Relaxed structures from a DFT study of interstitial Cl at the Cd core of the 30° Shockley partial in CdTe (F-43m)

They can include metastable forms and reference structures, such as a clean host or a free molecule. Learned potentials proposed many of the starting structures, and made any amorphous part.

The defect in the perfect supercell (Cd288ClTe288, charge +1), relaxed in r2SCAN:
577
Lattice="24.0947 -22.7167 0 24.0947 22.7167 0 0 0 18.5481" pbc="T T T"
Te 32.122 -8.513 0
Cd 34.804 -7.566 0.006
Te 34.793 -4.725 0.009
Te 42.847 -4.736 0.009
Cd 29.449 -3.783 0.004
Cd 37.474 -3.792 0.009
Te 29.443 -0.942 0.006
Te 37.476 -0.946 0.009
Te 45.518 -0.949 0.001
Cd 24.096 0 0.002
Cd 32.122 -0.004 0.011
Cd 40.157 -0.011 0.007
Te 24.097 2.839 0.006
Te 32.124 2.84 0.011
Te 40.16 2.833 0.003
Cd 18.748 3.786 0.001
Cd 26.773 3.786 0.01
Cd 34.796 3.799 0.008
Te 18.748 6.624 0.006
Te 26.777 6.626 0.011
Te 34.802 6.637 0.005
Cd 13.393 7.571 -0.001
Cd 21.424 7.571 0.01
Cd 29.451 7.577 0.01
Cd 37.484 7.569 0
Te 13.396 10.407 0.003
Te 21.426 10.409 0.012
Te 29.454 10.415 0.007
Cd 16.073 11.358 0.01
Cd 24.101 11.357 0.011
Cd 32.131 11.356 0.002
Te 16.071 14.195 0.012
Te 24.103 14.195 0.009
Te 32.137 14.196 -0.002
Cd 18.747 15.139 0.012
Cd 26.777 15.143 0.005
Te 26.794 17.982 0
Cd 21.424 18.927 0.005
Cd 22.759 -18.936 2.31
Te 22.759 -16.095 2.307
Te 30.795 -16.091 2.308
Cd 17.405 -15.15 2.311
Cd 25.436 -15.148 2.305
Te 17.403 -12.309 2.309
Te 25.433 -12.309 2.305
Te 33.47 -12.303 2.316
Cd 12.051 -11.363 2.315
Cd 20.081 -11.364 2.306
Cd 28.112 -11.362 2.309
Te 12.052 -8.523 2.312
Te 20.076 -8.524 2.307
Te 28.089 -8.522 2.306
Te 36.152 -8.523 2.301
Cd 14.729 -7.578 2.308
Cd 22.752 -7.577 2.311
Cd 30.762 -7.571 2.307
Cd 38.834 -7.582 2.345
Te 6.705 -4.734 2.314
Te 14.729 -4.738 2.306
Te 22.75 -4.737 2.309
Te 30.785 -4.729 2.318
Te 38.827 -4.738 2.305
Cd 9.38 -3.79 2.309
Cd 17.405 -3.794 2.308
Cd 25.424 -3.787 2.31
Cd 33.473 -3.795 2.348
Cd 41.503 -3.796 2.331
Te 9.379 -0.95 2.305
Te 17.408 -0.955 2.311
Te 41.499 -0.952 2.326
Te 1.35 -0.946 2.312
Te 25.431 -0.947 2.319
Te 33.461 -0.947 2.325
Cd 4.025 0.001 2.308
Cd 12.054 -0.005 2.304
Cd 20.084 -0.007 2.314
Cd 28.108 0.001 2.327
Cd 36.131 0.018 2.316
Cd 44.176 -0.008 2.322
Te 4.024 2.84 2.305
Te 12.054 2.834 2.307
Te 20.087 2.832 2.316
Te 28.11 2.842 2.329
Te 44.178 2.834 2.316
Te 36.139 2.857 2.321
Cd 6.7 3.787 2.305
Cd 14.734 3.771 2.31
Cd 22.762 3.784 2.326
Cd 30.785 3.793 2.325
Cd 38.823 3.782 2.321
Te 14.738 6.608 2.308
Te 22.763 6.623 2.328
Te 30.788 6.632 2.328
Te 38.822 6.624 2.317
Cd 9.378 7.575 2.313
Cd 17.408 7.575 2.324
Cd 25.439 7.571 2.33
Cd 33.466 7.573 2.328
Te 17.408 10.412 2.331
Te 25.441 10.409 2.328
Te 33.468 10.413 2.322
Cd 12.056 11.356 2.324
Cd 20.083 11.358 2.329
Cd 28.115 11.358 2.327
Te 20.085 14.196 2.332
Te 28.123 14.196 2.319
Cd 22.759 15.141 2.327
Cd 30.797 15.143 2.316
Te 22.782 17.981 2.314
Cd 25.453 18.931 2.315
Te 24.102 -19.878 4.628
Cd 26.778 -18.933 4.623
Te 18.743 -16.093 4.63
Te 26.774 -16.094 4.623
Cd 21.421 -15.149 4.625
Cd 29.451 -15.146 4.625
Te 13.388 -12.31 4.633
Te 21.418 -12.309 4.624
Te 29.447 -12.309 4.627
Cd 16.065 -11.366 4.628
Cd 24.096 -11.363 4.625
Cd 32.129 -11.36 4.637
Te 16.064 -8.525 4.627
Te 24.092 -8.524 4.627
Te 32.086 -8.522 4.621
Cd 10.713 -7.578 4.63
Cd 18.74 -7.58 4.626
Cd 26.771 -7.578 4.635
Cd 34.766 -7.592 4.592
Te 10.715 -4.739 4.627
Te 18.742 -4.74 4.625
Te 26.752 -4.737 4.628
Te 42.881 -4.738 4.626
Cd 5.363 -3.788 4.632
Cd 13.391 -3.793 4.624
Cd 21.418 -3.791 4.63
Cd 29.426 -3.79 4.626
Cd 37.485 -3.751 4.599
Te 13.391 -0.954 4.623
Te 21.421 -0.951 4.633
Te 5.363 -0.949 4.627
Te 29.447 -0.947 4.64
Te 37.47 -0.91 4.63
Te 45.525 -0.947 4.638
Cd 0.009 -0.001 4.631
Cd 8.039 -0.005 4.623
Cd 16.068 -0.009 4.628
Cd 24.098 -0.004 4.641
Cd 32.12 0.017 4.633
Cd 40.16 -0.007 4.647
Te 8.037 2.833 4.623
Te 16.068 2.83 4.633
Te 24.098 2.837 4.645
Te 40.161 2.84 4.639
Te 32.123 2.855 4.643
Cd 10.713 3.78 4.625
Cd 18.746 3.772 4.634
Cd 26.774 3.784 4.65
Cd 42.837 3.782 4.633
Te 10.713 6.617 4.63
Te 18.752 6.609 4.632
Te 34.805 6.625 4.644
Cd 13.399 7.542 4.628
Cd 21.424 7.571 4.646
Cd 29.449 7.571 4.649
Cd 37.483 7.566 4.638
Te 13.406 10.374 4.619
Te 21.425 10.408 4.645
Te 29.452 10.41 4.646
Cd 16.065 11.38 4.648
Cd 24.099 11.355 4.646
Cd 32.128 11.356 4.641
Te 24.117 14.194 4.635
Te 32.131 14.195 4.636
Cd 26.788 15.145 4.637
Te 26.783 17.984 4.638
Cd 21.453 18.927 4.633
Te 34.807 -4.737 4.657
Cd 34.806 3.783 4.65
Te 26.773 6.624 4.65
Te 16.052 14.211 4.679
Cd 18.727 15.136 4.651
Te 36.073 -8.628 6.841
Te 38.898 -4.637 6.847
Cd 22.769 -18.927 6.948
Te 22.761 -16.088 6.944
Te 30.777 -16.11 6.944
Cd 17.404 -15.152 6.949
Cd 25.439 -15.146 6.943
Te 17.403 -12.311 6.946
Te 25.434 -12.307 6.943
Cd 20.081 -11.366 6.943
Cd 28.112 -11.362 6.948
Te 12.05 -8.526 6.949
Te 20.078 -8.526 6.943
Cd 14.726 -7.581 6.945
Cd 22.755 -7.579 6.945
Te 6.7 -4.737 6.95
Te 14.727 -4.74 6.943
Te 22.754 -4.738 6.947
Te 30.748 -4.74 6.94
Cd 9.376 -3.793 6.945
Cd 17.404 -3.795 6.943
Cd 33.409 -3.754 6.941
Cd 41.551 -3.75 6.93
Te 9.376 -0.954 6.942
Te 17.406 -0.956 6.946
Te 1.347 -0.949 6.95
Te 33.457 -0.913 6.948
Cd 4.022 -0.007 6.946
Cd 12.052 -0.01 6.942
Te 4.016 2.832 6.943
Te 12.051 2.829 6.943
Cd 6.693 3.77 6.942
Cd 17.408 7.544 6.949
Te 17.417 10.376 6.94
Cd 12.03 11.289 6.926
Te 20.122 14.194 6.943
Te 33.439 -12.342 6.955
Te 28.109 -8.523 6.951
Cd 30.795 -7.585 6.975
Cd 38.776 -7.55 7.048
Cd 25.431 -3.792 6.955
Te 25.436 -0.951 6.957
Te 41.524 -0.911 6.964
Cd 20.083 -0.008 6.952
Cd 28.115 -0.007 6.963
Cd 36.154 -0.012 6.984
Cd 44.199 0.016 6.959
Te 20.083 2.831 6.956
Te 28.112 2.835 6.966
Te 36.144 2.836 6.965
Te 44.186 2.854 6.952
Cd 14.727 3.774 6.952
Cd 22.758 3.783 6.962
Cd 30.787 3.784 6.97
Cd 38.822 3.779 6.961
Te 14.727 6.611 6.958
Te 22.757 6.622 6.966
Te 30.788 6.625 6.966
Te 38.821 6.621 6.955
Cd 9.359 7.543 6.952
Cd 25.433 7.57 6.969
Cd 33.465 7.568 6.962
Te 25.435 10.409 6.967
Te 33.466 10.408 6.958
Cd 20.079 11.357 6.965
Cd 28.111 11.356 6.963
Cd 36.143 11.35 6.952
Te 28.118 14.195 6.959
Cd 22.787 15.146 6.952
Cd 30.793 15.14 6.954
Te 22.771 17.985 6.965
Cd 25.443 18.929 6.958
Te 24.102 -19.88 9.266
Cd 26.777 -18.933 9.262
Te 18.742 -16.095 9.268
Te 26.774 -16.094 9.262
Cd 21.419 -15.15 9.263
Cd 29.451 -15.146 9.263
Te 13.387 -12.311 9.27
Te 21.418 -12.31 9.262
Te 29.451 -12.308 9.265
Cd 16.065 -11.367 9.265
Cd 24.096 -11.364 9.262
Cd 32.126 -11.337 9.271
Te 16.064 -8.527 9.263
Te 24.092 -8.524 9.263
Te 32.171 -8.506 9.271
Cd 10.712 -7.58 9.267
Cd 18.74 -7.581 9.261
Cd 26.77 -7.579 9.268
Cd 34.914 -7.555 9.293
Cl 37.487 -6.64 9.284
Te 10.713 -4.74 9.264
Te 18.741 -4.741 9.261
Te 26.767 -4.738 9.271
Te 42.836 -4.737 9.281
Te 34.668 -4.64 9.282
Cd 37.486 -3.893 9.281
Cd 5.363 -3.791 9.269
Cd 13.389 -3.795 9.261
Cd 21.417 -3.794 9.265
Cd 29.451 -3.796 9.279
Te 5.361 -0.952 9.265
Te 13.39 -0.955 9.261
Te 21.421 -0.954 9.269
Te 29.452 -0.952 9.281
Te 37.484 -0.989 9.283
Te 45.527 -0.95 9.275
Cd 0.01 -0.004 9.27
Cd 8.038 -0.008 9.261
Cd 16.067 -0.011 9.264
Cd 24.099 -0.005 9.275
Cd 32.13 -0.006 9.284
Cd 40.141 -0.015 9.282
Te 8.036 2.83 9.261
Te 16.069 2.827 9.268
Te 24.096 2.835 9.28
Te 32.126 2.84 9.285
Te 40.16 2.834 9.277
Cd 10.714 3.775 9.264
Cd 18.745 3.777 9.275
Cd 26.773 3.782 9.284
Cd 34.806 3.781 9.283
Cd 42.835 3.78 9.272
Te 10.713 6.611 9.267
Te 18.743 6.615 9.279
Te 26.773 6.622 9.286
Te 34.804 6.623 9.28
Cd 13.387 7.58 9.274
Cd 21.416 7.571 9.284
Cd 29.448 7.57 9.284
Cd 37.482 7.564 9.274
Te 13.389 10.41 9.276
Te 21.418 10.41 9.285
Te 29.45 10.41 9.281
Cd 16.103 11.288 9.285
Cd 24.093 11.359 9.284
Cd 32.127 11.353 9.277
Te 16.215 14.089 9.284
Te 24.105 14.197 9.284
Te 32.13 14.193 9.272
Cd 18.817 15.126 9.286
Cd 26.779 15.141 9.279
Te 26.784 17.981 9.274
Cd 21.407 18.921 9.281
Cd 38.766 -7.544 11.514
Cd 22.768 -18.927 11.585
Te 22.761 -16.089 11.582
Te 30.776 -16.11 11.583
Cd 17.404 -15.152 11.587
Cd 25.439 -15.146 11.58
Te 17.403 -12.311 11.583
Te 25.434 -12.307 11.581
Te 33.436 -12.344 11.586
Cd 20.08 -11.366 11.581
Cd 28.112 -11.361 11.583
Te 12.05 -8.526 11.585
Te 20.078 -8.526 11.579
Te 28.111 -8.522 11.584
Cd 14.726 -7.581 11.581
Cd 22.755 -7.579 11.581
Cd 30.799 -7.586 11.567
Te 6.701 -4.737 11.587
Te 14.728 -4.74 11.579
Te 22.754 -4.739 11.583
Te 30.751 -4.74 11.615
Cd 9.376 -3.793 11.583
Cd 17.404 -3.795 11.579
Cd 25.431 -3.791 11.588
Cd 33.414 -3.757 11.626
Cd 41.553 -3.755 11.633
Te 9.376 -0.954 11.581
Te 17.406 -0.956 11.582
Te 25.436 -0.951 11.593
Te 1.347 -0.949 11.59
Te 33.456 -0.916 11.62
Te 41.524 -0.915 11.597
Cd 4.022 -0.007 11.585
Cd 12.052 -0.01 11.58
Cd 20.083 -0.008 11.586
Cd 28.115 -0.006 11.598
Cd 36.153 -0.015 11.581
Cd 44.198 0.015 11.592
Te 4.016 2.832 11.581
Te 12.05 2.829 11.584
Te 20.083 2.831 11.593
Te 28.111 2.835 11.602
Te 36.144 2.834 11.598
Te 44.185 2.853 11.591
Cd 6.693 3.77 11.58
Cd 14.727 3.774 11.585
Cd 22.758 3.784 11.598
Cd 30.787 3.784 11.602
Cd 38.821 3.778 11.595
Te 14.727 6.61 11.589
Te 22.758 6.623 11.601
Te 30.788 6.625 11.602
Te 38.821 6.621 11.592
Cd 9.359 7.541 11.584
Cd 17.409 7.542 11.611
Cd 25.433 7.571 11.603
Cd 33.465 7.568 11.598
Te 17.418 10.373 11.627
Te 25.435 10.41 11.602
Te 33.466 10.408 11.594
Cd 12.028 11.28 11.628
Cd 20.078 11.358 11.606
Cd 28.11 11.356 11.6
Cd 36.144 11.35 11.588
Te 20.12 14.195 11.629
Te 28.118 14.195 11.597
Cd 22.785 15.145 11.616
Cd 30.793 15.14 11.591
Te 22.771 17.985 11.595
Cd 25.443 18.929 11.591
Te 36.072 -8.635 11.731
Te 38.894 -4.632 11.72
Te 24.101 -19.878 13.904
Cd 26.778 -18.933 13.901
Te 18.743 -16.094 13.905
Te 26.774 -16.094 13.9
Cd 21.421 -15.15 13.902
Cd 29.451 -15.146 13.902
Te 13.388 -12.31 13.907
Te 21.418 -12.309 13.899
Te 29.447 -12.309 13.903
Cd 16.066 -11.366 13.902
Cd 24.096 -11.363 13.9
Cd 32.129 -11.359 13.905
Te 16.064 -8.525 13.899
Te 24.092 -8.524 13.898
Te 32.082 -8.521 13.926
Cd 10.714 -7.578 13.904
Cd 18.741 -7.58 13.897
Cd 26.772 -7.578 13.899
Te 10.716 -4.738 13.901
Te 18.742 -4.74 13.897
Te 26.753 -4.737 13.914
Te 34.806 -4.736 13.913
Te 42.879 -4.74 13.941
Cd 5.364 -3.788 13.906
Cd 13.391 -3.793 13.898
Cd 21.418 -3.791 13.901
Cd 29.426 -3.79 13.929
Te 13.392 -0.954 13.899
Te 21.421 -0.951 13.905
Te 5.363 -0.949 13.903
Te 29.446 -0.947 13.921
Te 37.47 -0.913 13.935
Te 45.524 -0.948 13.913
Cd 0.008 -0.002 13.909
Cd 8.039 -0.005 13.9
Cd 16.069 -0.009 13.9
Cd 24.097 -0.003 13.91
Cd 32.119 0.016 13.936
Cd 40.159 -0.009 13.915
Te 8.037 2.833 13.9
Te 16.069 2.829 13.904
Te 24.098 2.837 13.915
Te 40.161 2.838 13.915
Te 32.123 2.854 13.927
Cd 10.713 3.779 13.903
Cd 18.747 3.77 13.916
Cd 26.774 3.785 13.919
Cd 34.806 3.782 13.914
Cd 42.837 3.781 13.911
Te 10.713 6.616 13.905
Te 18.752 6.607 13.927
Te 26.773 6.625 13.921
Te 34.805 6.624 13.915
Cd 13.4 7.541 13.921
Cd 21.423 7.571 13.922
Cd 29.449 7.571 13.92
Cd 37.483 7.566 13.911
Te 13.408 10.372 13.935
Te 21.425 10.408 13.924
Te 29.452 10.411 13.917
Cd 16.068 11.38 13.921
Cd 24.099 11.355 13.923
Cd 32.128 11.356 13.912
Te 16.047 14.21 13.881
Te 24.118 14.194 13.931
Te 32.132 14.195 13.909
Cd 18.722 15.132 13.924
Cd 26.789 15.145 13.92
Te 26.784 17.984 13.91
Cd 21.451 18.926 13.926
Cd 34.761 -7.591 13.974
Cd 37.484 -3.753 13.974
Cd 22.759 -18.936 16.222
Te 22.759 -16.095 16.22
Te 30.795 -16.091 16.219
Cd 17.405 -15.15 16.224
Cd 25.436 -15.148 16.218
Te 17.403 -12.309 16.221
Te 25.433 -12.309 16.218
Te 33.471 -12.303 16.225
Cd 12.051 -11.363 16.225
Cd 20.081 -11.364 16.218
Cd 28.111 -11.363 16.221
Te 12.053 -8.523 16.222
Te 20.076 -8.524 16.216
Te 28.089 -8.523 16.229
Cd 14.729 -7.578 16.218
Cd 22.753 -7.577 16.214
Cd 30.76 -7.571 16.242
Cd 38.839 -7.588 16.224
Te 6.705 -4.734 16.223
Te 14.729 -4.738 16.216
Te 22.75 -4.737 16.222
Te 30.783 -4.73 16.236
Cd 9.38 -3.789 16.219
Cd 17.405 -3.794 16.215
Cd 25.424 -3.787 16.232
Cd 33.469 -3.794 16.223
Cd 41.503 -3.796 16.236
Te 9.379 -0.95 16.218
Te 17.408 -0.955 16.217
Te 41.499 -0.952 16.235
Te 1.35 -0.946 16.227
Te 25.431 -0.947 16.231
Te 33.461 -0.946 16.243
Cd 4.025 0.001 16.222
Cd 12.055 -0.006 16.217
Cd 20.085 -0.008 16.226
Cd 28.107 0.001 16.235
Cd 44.175 -0.008 16.229
Te 4.024 2.84 16.219
Te 12.055 2.833 16.221
Te 20.087 2.831 16.233
Te 28.11 2.842 16.239
Te 44.178 2.834 16.227
Te 36.139 2.856 16.242
Cd 6.7 3.787 16.217
Cd 14.734 3.769 16.228
Cd 22.762 3.784 16.235
Cd 30.785 3.792 16.246
Cd 38.824 3.782 16.233
Te 14.739 6.606 16.239
Te 22.763 6.623 16.24
Te 30.788 6.631 16.239
Te 38.822 6.624 16.23
Cd 9.378 7.575 16.221
Cd 17.409 7.574 16.235
Cd 25.438 7.571 16.242
Cd 33.466 7.573 16.231
Te 17.409 10.411 16.237
Te 25.441 10.41 16.241
Te 33.468 10.413 16.23
Cd 12.057 11.357 16.23
Cd 20.084 11.358 16.242
Cd 28.115 11.358 16.236
Te 20.086 14.196 16.24
Te 28.124 14.197 16.238
Cd 22.76 15.142 16.239
Cd 30.798 15.143 16.23
Te 22.782 17.981 16.245
Cd 25.454 18.931 16.233
Te 36.153 -8.522 16.261
Te 38.829 -4.742 16.264
Cd 36.132 0.017 16.251
Te 24.101 -19.879 18.54
Cd 26.777 -18.931 18.536
Te 18.742 -16.098 18.542
Te 26.778 -16.091 18.535
Cd 21.419 -15.151 18.537
Cd 29.456 -15.143 18.537
Te 13.389 -12.307 18.544
Te 21.417 -12.311 18.536
Te 29.455 -12.304 18.539
Cd 16.066 -11.364 18.539
Cd 24.095 -11.364 18.536
Cd 32.134 -11.353 18.544
Te 16.065 -8.523 18.537
Te 24.079 -8.524 18.537
Cd 10.717 -7.576 18.541
Cd 18.742 -7.579 18.535
Cd 26.751 -7.571 18.542
Te 10.717 -4.737 18.538
Te 18.738 -4.739 18.535
Te 26.769 -4.731 18.545
Cd 5.372 -3.785 18.543
Cd 13.393 -3.792 18.535
Cd 21.414 -3.792 18.539
Te 13.394 -0.952 18.535
Te 21.421 -0.953 18.544
Te 5.365 -0.946 18.539
Cd 0.005 -0.003 18.544
Cd 8.041 0.001 18.535
Cd 16.073 -0.013 18.538
Te 8.04 2.84 18.535
Te 16.076 2.825 18.543
Cd 10.717 3.787 18.538
Cd 42.837 3.777 18.546
Te 10.716 6.626 18.541
